Orthorhombic Cs2Sn2Br5I from first principles

Cs2Sn2Br5I was modelled from Cs2Sn2Cl5I (Amm2; itself a constructed crystal) by replacing Cl by Br.

The geometry is from HSE06 (our DFT code, 420 eV cutoff) under symmetry constraints. Values from r2SCAN (our DFT code) and the machine-learned potential SevenNet-l3i5 follow a separate relaxation.

Computing times, on virtual CPUs of a shared Intel Xeon server
Method | k-points | One run
HSE06 (our DFT code) | 5×3×3 | 4.2 min on 2 CPUs
HSE06 (VASP) | 3×2×2 | not given
r2SCAN (our DFT code) | 5×3×3 | 3.2 min on 1 CPU
SCAN (VASP) | 5×3×3 | not given
DD-r2SCANH (VASP) | 3×2×2 | not given
SevenNet-l3i5 | n/a | under 1 s on 1 CPU
One run is the wall time to compute the 10-atom cell from scratch, at fixed geometry with those k-points, plus any analysis of its bands, orbitals and charges, which differs between methods. One run of DD-r2SCANH (VASP) leaves out the run for its permittivity. Semilocal runs correct the energies, forces and stresses of HSE06 (VASP) for a coarse k-mesh, and a single run's time leaves them out.

A machine-learned potential finds that this structure, once disturbed, distorts and gains at least 5 meV per atom. Spin-orbit coupling is left out of the properties listed below, though the crystal holds I. The formation energy's elemental references include the Br2 molecule and the I2 molecule.

The crystal is orthorhombic (Amm2). Its primitive cell in extended XYZ format, in Å:
10
Lattice="-5.8972 0 0 0 -6.0357 5.8925 0 6.0357 5.8925" pbc="T T T"
Br -2.949 0 2.186
Br 0 3.2 8.551
Br 0 -3.2 8.551
Br -2.949 -2.441 5.45
Br -2.949 2.441 5.45
Sn -2.949 3.153 8.636
Sn -2.949 -3.153 8.636
I -2.949 0 9.024
Cs 0 0 11.691
Cs 0 0 5.689

Sn has 5 Br at 2.74 to 3.26 and 1 I at 3.18 Å.

Property | HSE06 | r2SCAN | SevenNet-l3i5
Band gap (eV) | 1.35 | 0.94 | n/a
Formation energy (eV/atom) | −1.308 | −1.424 | −1.286
Volume per atom (Å³) | 41.95 | 41.16 | 42.05
Harmonic-mean electron mass (m_e) | n/a | 0.173 | n/a
Harmonic-mean hole mass (m_e) | n/a | 0.10 | n/a

In HSE06 the gap is direct. PBEsol in our DFT code disagrees on the band gap, giving 0.43 eV. The hybrid DD-r2SCANH in the program VASP disagrees on the band gap, giving 1.82 eV.

At 0 K, PBEsol in our DFT code finds a vibration that is very soft or unstable.